Relaxed structures: I4/mmm ZrAl3(001) on Fm-3m CdF2(111)

5 cells of ZrAl3(001) on 6 of CdF2(111), with [010] along [10-1]; the film is strained by −1.0% and −4.8% in the plane and +1.9% along its normal. The learned potential PET-MAD placed the film on the substrate, for up to three pairs of terminations. DFT then relaxed up to 6 Å on each side of the interface, with the rest of the substrate held and the rest of the film rigid, and the same atoms of each slab alone.

The interface (60 Al, 36 Cd, 72 F and 20 Zr atoms), relaxed in r2SCAN+rVV10:
188
Lattice="3.8031 0 0 0 19.7617 0 0 0 48" pbc="T T F"
F 0.002 0.004 6.772
F 1.903 3.297 6.772
F 0.002 6.591 6.772
F 1.903 9.885 6.772
F 0.002 13.178 6.772
F 1.903 16.472 6.772
Cd 1.905 1.1 7.55
Cd 0.004 4.394 7.55
Cd 1.905 7.687 7.55
Cd 0.004 10.981 7.55
Cd 1.905 14.275 7.55
Cd 0.004 17.568 7.55
F 0.002 2.197 8.346
F 1.904 5.491 8.346
F 0.002 8.784 8.346
F 1.904 12.078 8.346
F 0.002 15.372 8.346
F 1.904 18.665 8.346
F 1.903 1.099 9.889
F 0.001 4.393 9.889
F 1.903 7.686 9.889
F 0.001 10.98 9.889
F 1.903 14.273 9.889
F 0.001 17.567 9.889
Cd 0.001 2.196 10.652
Cd 1.902 5.489 10.652
Cd 0.001 8.783 10.652
Cd 1.902 12.077 10.652
Cd 0.001 15.37 10.652
Cd 1.902 18.664 10.652
F 0 0 11.435
F 1.901 3.293 11.435
F 0 6.587 11.435
F 1.901 9.88 11.435
F 0 13.174 11.435
F 1.901 16.468 11.435
F 0 2.196 12.974
F 1.902 5.489 12.974
F 0 8.783 12.974
F 1.902 12.077 12.974
F 0 15.37 12.974
F 1.902 18.664 12.974
Cd 0 0 13.75
Cd 1.902 3.294 13.75
Cd 0 6.587 13.75
Cd 1.902 9.881 13.75
Cd 0 13.174 13.75
Cd 1.902 16.468 13.75
F 1.902 1.098 14.526
F 0 4.391 14.526
F 1.902 7.685 14.526
F 0 10.979 14.526
F 1.902 14.272 14.526
F 0 17.566 14.526
F 0 0 16.079
F 1.902 3.294 16.079
F 0 6.587 16.079
F 1.902 9.881 16.079
F 0 13.174 16.079
F 1.902 16.468 16.079
Cd 1.902 1.098 16.855
Cd 0 4.391 16.855
Cd 1.902 7.685 16.855
Cd 0 10.979 16.855
Cd 1.902 14.272 16.855
Cd 0 17.566 16.855
F 0 2.196 17.632
F 1.902 5.489 17.632
F 0 8.783 17.632
F 1.902 12.077 17.632
F 0 15.37 17.632
F 1.902 18.664 17.632
F 1.903 1.067 19.205
F 0 4.413 19.194
F 1.902 7.753 19.223
F 0.002 10.923 19.221
F 1.901 14.305 19.191
F 0.002 17.633 19.216
Cd 0.001 2.146 19.947
Cd 1.903 5.534 19.868
Cd 1.903 12.025 19.929
Cd 0 15.437 19.869
Cd 0.001 8.816 20.04
Cd 1.904 18.713 20.041
F 1.903 3.287 20.635
F 0.002 13.163 20.586
F 0.002 6.644 20.749
F 1.902 16.525 20.769
F 0.003 0.021 20.918
F 1.902 9.877 20.977
F 1.904 5.522 22.203
F 0.004 15.393 22.184
F 1.903 12.191 22.321
F 0.002 2.277 22.363
F 1.904 18.668 22.498
F 0.001 8.733 22.636
Cd 1.904 3.424 22.841
Cd 0.001 13.324 22.78
Cd 0.003 6.559 23.005
Cd 1.906 16.521 23.051
Cd 0.002 0.022 23.436
Cd 1.903 9.957 23.424
F 0.005 4.454 24.185
F 1.907 14.264 24.288
F 1.906 6.713 24.428
F 0.005 16.49 24.374
F 1.907 2.026 24.472
F 0.006 12.077 24.487
Al 0.006 0.263 26.146
Al 0.006 4.348 26.08
Al 1.908 14.308 26.104
Al 1.908 2.384 26.198
Al 1.907 6.318 26.193
Al 1.908 10.188 26.166
Al 0.006 12.176 26.242
Al 0.006 16.358 26.179
Al 1.908 18.206 26.308
Al 0.006 8.339 26.393
Al 1.908 0.38 28.243
Al 1.908 4.331 28.239
Al 1.908 12.254 28.243
Zr 0.006 14.244 28.219
Zr 0.006 2.359 28.278
Zr 0.006 6.297 28.323
Al 1.908 16.228 28.285
Al 1.908 8.299 28.368
Zr 0.006 10.291 28.382
Zr 0.006 18.18 28.438
Al 1.908 2.38 30.443
Al 1.908 14.23 30.421
Al 0.006 0.41 30.476
Al 0.006 4.335 30.459
Al 1.908 6.301 30.461
Al 0.006 8.292 30.498
Al 1.908 10.29 30.483
Al 0.006 12.275 30.465
Al 0.006 16.184 30.477
Al 1.908 18.177 30.508
Al 1.908 0.393 32.634
Zr 0.006 2.369 32.559
Al 1.908 4.345 32.634
Zr 0.006 6.322 32.559
Al 1.908 8.298 32.634
Zr 0.006 10.274 32.559
Al 1.908 12.25 32.634
Zr 0.006 14.226 32.559
Al 1.908 16.202 32.634
Zr 0.006 18.179 32.559
Al 0.007 0.394 34.828
Al 1.909 2.37 34.838
Al 0.007 4.346 34.828
Al 1.909 6.322 34.838
Al 0.007 8.298 34.828
Al 1.909 10.274 34.838
Al 0.007 12.251 34.828
Al 1.909 14.227 34.838
Al 0.007 16.203 34.828
Al 1.909 18.179 34.838
Al 0.007 2.367 36.97
Al 0.007 6.319 36.97
Al 0.007 10.272 36.97
Al 0.007 14.224 36.97
Al 0.007 18.177 36.97
Zr 1.909 0.391 37.115
Zr 1.909 4.343 37.115
Zr 1.909 8.296 37.115
Zr 1.909 12.248 37.115
Zr 1.909 16.2 37.115
Al 0.008 0.394 39.164
Al 1.907 2.368 39.17
Al 0.008 4.346 39.164
Al 1.907 6.321 39.17
Al 0.008 8.298 39.164
Al 1.907 10.273 39.17
Al 0.008 12.251 39.164
Al 1.907 14.226 39.17
Al 0.008 16.203 39.164
Al 1.907 18.178 39.17
Zr 1.906 0.39 41.16
Zr 1.906 4.343 41.16
Zr 1.906 8.295 41.16
Zr 1.906 12.248 41.16
Zr 1.906 16.2 41.16
Al 0.004 2.369 41.28
Al 0.004 6.321 41.28
Al 0.004 10.274 41.28
Al 0.004 14.226 41.28
Al 0.004 18.178 41.28

The strained slab of I4/mmm ZrAl3(001) alone (60 Al and 20 Zr atoms), relaxed in r2SCAN+rVV10:
80
Lattice="3.8031 0 0 0 19.7617 0 0 0 28.8" pbc="T T F"
Al 0.016 0.452 6.896
Al 1.918 2.428 6.893
Al 0.016 4.404 6.896
Al 1.918 6.381 6.893
Al 0.016 8.357 6.896
Al 1.918 10.333 6.893
Al 0.016 12.309 6.896
Al 1.918 14.285 6.893
Al 0.016 16.262 6.896
Al 1.918 18.237 6.893
Al 1.918 0.452 9.024
Al 1.918 4.404 9.024
Al 1.918 8.357 9.024
Al 1.918 12.309 9.024
Al 1.918 16.262 9.024
Zr 0.016 2.428 9.06
Zr 0.016 6.381 9.06
Zr 0.016 10.333 9.06
Zr 0.016 14.285 9.06
Zr 0.016 18.238 9.06
Al 0.016 0.452 11.176
Al 1.918 2.428 11.169
Al 0.016 4.404 11.176
Al 1.918 6.381 11.169
Al 0.016 8.357 11.176
Al 1.918 10.333 11.169
Al 0.016 12.309 11.176
Al 1.918 14.285 11.169
Al 0.016 16.262 11.176
Al 1.918 18.238 11.169
Zr 0.016 2.428 13.244
Zr 0.016 6.381 13.244
Zr 0.016 10.333 13.244
Zr 0.016 14.285 13.244
Zr 0.016 18.238 13.244
Al 1.918 0.452 13.319
Al 1.918 4.404 13.319
Al 1.918 8.357 13.319
Al 1.918 12.309 13.319
Al 1.918 16.261 13.319
Al 0.017 0.453 15.512
Al 1.919 2.429 15.522
Al 0.017 4.405 15.512
Al 1.919 6.381 15.522
Al 0.017 8.357 15.512
Al 1.919 10.333 15.522
Al 0.017 12.31 15.512
Al 1.919 14.286 15.522
Al 0.017 16.262 15.512
Al 1.919 18.238 15.522
Al 0.017 2.426 17.655
Al 0.017 6.378 17.655
Al 0.017 10.331 17.655
Al 0.017 14.283 17.655
Al 0.017 18.235 17.655
Zr 1.919 0.45 17.8
Zr 1.919 4.402 17.8
Zr 1.919 8.355 17.8
Zr 1.919 12.307 17.8
Zr 1.919 16.259 17.8
Al 0.017 0.453 19.849
Al 0.017 4.405 19.849
Al 0.017 8.357 19.849
Al 0.017 12.31 19.849
Al 0.017 16.262 19.849
Al 1.917 2.427 19.854
Al 1.917 6.38 19.854
Al 1.917 10.332 19.854
Al 1.917 14.284 19.854
Al 1.917 18.237 19.854
Zr 1.916 0.449 21.844
Zr 1.916 4.402 21.844
Zr 1.916 8.354 21.844
Zr 1.916 12.307 21.844
Zr 1.916 16.259 21.844
Al 0.014 2.428 21.964
Al 0.014 6.38 21.964
Al 0.014 10.333 21.964
Al 0.014 14.285 21.964
Al 0.014 18.237 21.964

The interface (60 Al, 36 Cd, 72 F and 20 Zr atoms), relaxed in r2SCAN+rVV10:
188
Lattice="3.8031 0 0 0 19.7617 0 0 0 48" pbc="T T F"
F 0.002 0.004 6.554
F 1.903 3.297 6.554
F 0.002 6.591 6.554
F 1.903 9.885 6.554
F 0.002 13.178 6.554
F 1.903 16.472 6.554
Cd 1.905 1.1 7.332
Cd 0.004 4.394 7.332
Cd 1.905 7.687 7.332
Cd 0.004 10.981 7.332
Cd 1.905 14.275 7.332
Cd 0.004 17.568 7.332
F 0.002 2.197 8.128
F 1.904 5.491 8.128
F 0.002 8.784 8.128
F 1.904 12.078 8.128
F 0.002 15.372 8.128
F 1.904 18.665 8.128
F 1.903 1.099 9.671
F 0.001 4.393 9.671
F 1.903 7.686 9.671
F 0.001 10.98 9.671
F 1.903 14.273 9.671
F 0.001 17.567 9.671
Cd 0.001 2.196 10.434
Cd 1.902 5.489 10.434
Cd 0.001 8.783 10.434
Cd 1.902 12.077 10.434
Cd 0.001 15.37 10.434
Cd 1.902 18.664 10.434
F 0 0 11.217
F 1.901 3.293 11.217
F 0 6.587 11.217
F 1.901 9.88 11.217
F 0 13.174 11.217
F 1.901 16.468 11.217
F 0 2.196 12.756
F 1.902 5.489 12.756
F 0 8.783 12.756
F 1.902 12.077 12.756
F 0 15.37 12.756
F 1.902 18.664 12.756
Cd 0 0 13.532
Cd 1.902 3.294 13.532
Cd 0 6.587 13.532
Cd 1.902 9.881 13.532
Cd 0 13.174 13.532
Cd 1.902 16.468 13.532
F 1.902 1.098 14.308
F 0 4.391 14.308
F 1.902 7.685 14.308
F 0 10.979 14.308
F 1.902 14.272 14.308
F 0 17.566 14.308
F 0 0 15.861
F 1.902 3.294 15.861
F 0 6.587 15.861
F 1.902 9.881 15.861
F 0 13.174 15.861
F 1.902 16.468 15.861
Cd 1.902 1.098 16.637
Cd 0 4.391 16.637
Cd 1.902 7.685 16.637
Cd 0 10.979 16.637
Cd 1.902 14.272 16.637
Cd 0 17.566 16.637
F 0 2.196 17.413
F 1.902 5.489 17.413
F 0 8.783 17.413
F 1.902 12.077 17.413
F 0 15.37 17.413
F 1.902 18.664 17.413
F 0.069 17.565 18.938
F 1.931 1.177 18.954
F 3.76 4.399 19.009
F 1.885 7.683 19.022
F 3.795 10.928 18.997
F 1.898 14.236 18.962
Cd 1.994 18.709 19.621
Cd 0.051 15.338 19.685
Cd 3.767 2.242 19.79
Cd 1.859 5.463 19.777
Cd 3.802 8.778 19.791
Cd 1.857 12.034 19.759
F 0.123 0.048 20.41
F 2.006 16.466 20.418
F 3.724 13.128 20.509
F 3.755 6.59 20.575
F 1.802 3.294 20.678
F 1.921 9.87 20.665
F 2.105 18.739 21.85
F 0.243 15.309 22.006
F 3.586 2.039 22.22
F 1.82 5.485 22.183
F 1.732 12.176 22.213
F 0.06 8.754 22.311
Cd 2.083 16.622 22.642
Cd 0.288 19.698 22.698
Cd 3.787 6.473 22.847
Cd 3.655 13.271 22.812
Cd 1.905 9.876 23.011
Cd 1.625 3.118 23.144
F 0.198 17.57 23.395
F 3.402 4.49 24.028
F 2.362 0.008 24.131
F 2.324 7.599 24.102
F 3.273 11.454 24.125
F 2.558 15.05 24.137
Zr 2.843 3.824 26.044
Al 0.893 1.821 26.233
Zr 2.768 7.705 26.178
Zr 2.815 11.605 26.195
Zr 2.771 15.535 26.172
Zr 2.751 19.572 26.18
Al 0.893 9.653 26.425
Al 0.861 17.551 26.403
Al 0.912 5.764 26.49
Al 0.894 13.574 26.483
Al 2.791 1.783 28.306
Al 0.893 3.737 28.312
Al 0.877 19.561 28.348
Al 2.803 5.717 28.385
Al 0.895 7.692 28.398
Al 2.79 9.656 28.4
Al 0.889 11.624 28.396
Al 2.792 13.609 28.402
Al 0.882 15.598 28.379
Al 2.776 17.571 28.373
Zr 2.788 3.727 30.438
Zr 2.784 19.555 30.438
Zr 2.792 7.686 30.472
Zr 2.788 11.636 30.464
Zr 2.786 15.596 30.461
Al 0.885 1.761 30.55
Al 0.888 5.702 30.576
Al 0.889 9.66 30.599
Al 0.886 13.617 30.592
Al 0.884 17.579 30.567
Al 2.787 1.758 32.73
Al 0.886 3.734 32.74
Al 2.787 5.71 32.73
Al 0.886 7.686 32.74
Al 2.787 9.663 32.73
Al 0.886 11.639 32.74
Al 2.787 13.615 32.73
Al 0.886 15.591 32.74
Al 2.787 17.567 32.73
Al 0.886 19.544 32.74
Al 2.787 3.733 34.938
Al 2.787 7.686 34.938
Al 2.787 11.638 34.938
Al 2.787 15.59 34.938
Al 2.787 19.543 34.938
Zr 0.885 1.757 35.008
Zr 0.885 5.71 35.008
Zr 0.885 9.662 35.008
Zr 0.885 13.614 35.008
Zr 0.885 17.567 35.008
Al 2.783 1.758 37.086
Al 0.883 3.734 37.084
Al 2.783 5.71 37.086
Al 0.883 7.686 37.084
Al 2.783 9.663 37.086
Al 0.883 11.639 37.084
Al 2.783 13.615 37.086
Al 0.883 15.591 37.084
Al 2.783 17.567 37.086
Al 0.883 19.543 37.084
Zr 0.881 1.757 39.172
Al 2.781 3.734 39.245
Zr 0.881 5.71 39.172
Al 2.781 7.686 39.245
Zr 0.881 9.662 39.172
Al 2.781 11.638 39.245
Zr 0.881 13.614 39.172
Al 2.781 15.591 39.245
Zr 0.881 17.567 39.172
Al 2.781 19.543 39.245
Al 2.781 1.757 41.417
Al 0.881 3.734 41.408
Al 2.781 5.71 41.417
Al 0.881 7.687 41.408
Al 2.781 9.662 41.417
Al 0.881 11.639 41.408
Al 2.781 13.614 41.417
Al 0.881 15.591 41.408
Al 2.781 17.567 41.417
Al 0.881 19.544 41.408

The strained slab of I4/mmm ZrAl3(001) alone (60 Al and 20 Zr atoms), relaxed in r2SCAN+rVV10:
80
Lattice="3.8031 0 0 0 19.7617 0 0 0 28.8" pbc="T T F"
Al 0.917 1.758 6.739
Al 0.917 5.711 6.739
Al 0.917 9.663 6.739
Al 0.917 13.615 6.739
Al 0.917 17.568 6.739
Zr 2.818 3.735 6.926
Zr 2.818 7.687 6.926
Zr 2.818 11.639 6.926
Zr 2.818 15.592 6.926
Zr 2.818 19.544 6.926
Al 2.818 1.758 8.915
Al 0.917 3.734 8.933
Al 2.818 5.711 8.915
Al 0.917 7.687 8.933
Al 2.818 9.663 8.915
Al 0.917 11.639 8.933
Al 2.818 13.615 8.915
Al 0.917 15.591 8.933
Al 2.818 17.568 8.915
Al 0.917 19.544 8.933
Zr 2.818 3.735 10.993
Zr 2.818 7.687 10.993
Zr 2.818 11.639 10.993
Zr 2.818 15.592 10.993
Zr 2.818 19.544 10.993
Al 0.917 1.758 11.103
Al 0.917 5.711 11.103
Al 0.917 9.663 11.103
Al 0.917 13.616 11.103
Al 0.917 17.568 11.103
Al 2.818 1.759 13.277
Al 0.917 3.735 13.287
Al 2.818 5.711 13.277
Al 0.917 7.687 13.287
Al 2.818 9.664 13.277
Al 0.917 11.64 13.287
Al 2.818 13.616 13.277
Al 0.917 15.592 13.287
Al 2.818 17.568 13.277
Al 0.917 19.544 13.287
Al 2.818 3.734 15.485
Al 2.818 7.687 15.485
Al 2.818 11.639 15.485
Al 2.818 15.591 15.485
Al 2.818 19.544 15.485
Zr 0.917 1.758 15.555
Zr 0.917 5.711 15.555
Zr 0.917 9.663 15.555
Zr 0.917 13.615 15.555
Zr 0.917 17.568 15.555
Al 2.815 1.759 17.632
Al 0.914 3.735 17.631
Al 2.815 5.711 17.632
Al 0.914 7.687 17.631
Al 2.815 9.663 17.632
Al 0.914 11.639 17.631
Al 2.815 13.616 17.632
Al 0.914 15.592 17.631
Al 2.815 17.568 17.632
Al 0.914 19.544 17.631
Zr 0.912 1.758 19.719
Zr 0.912 5.71 19.719
Zr 0.912 9.663 19.719
Zr 0.912 13.615 19.719
Zr 0.912 17.567 19.719
Al 2.812 3.735 19.792
Al 2.812 7.687 19.792
Al 2.812 11.639 19.792
Al 2.812 15.591 19.792
Al 2.812 19.544 19.792
Al 2.812 1.758 21.963
Al 0.912 3.735 21.954
Al 2.812 5.711 21.963
Al 0.912 7.688 21.954
Al 2.812 9.663 21.963
Al 0.912 11.64 21.954
Al 2.812 13.615 21.963
Al 0.912 15.592 21.954
Al 2.812 17.568 21.963
Al 0.912 19.544 21.954
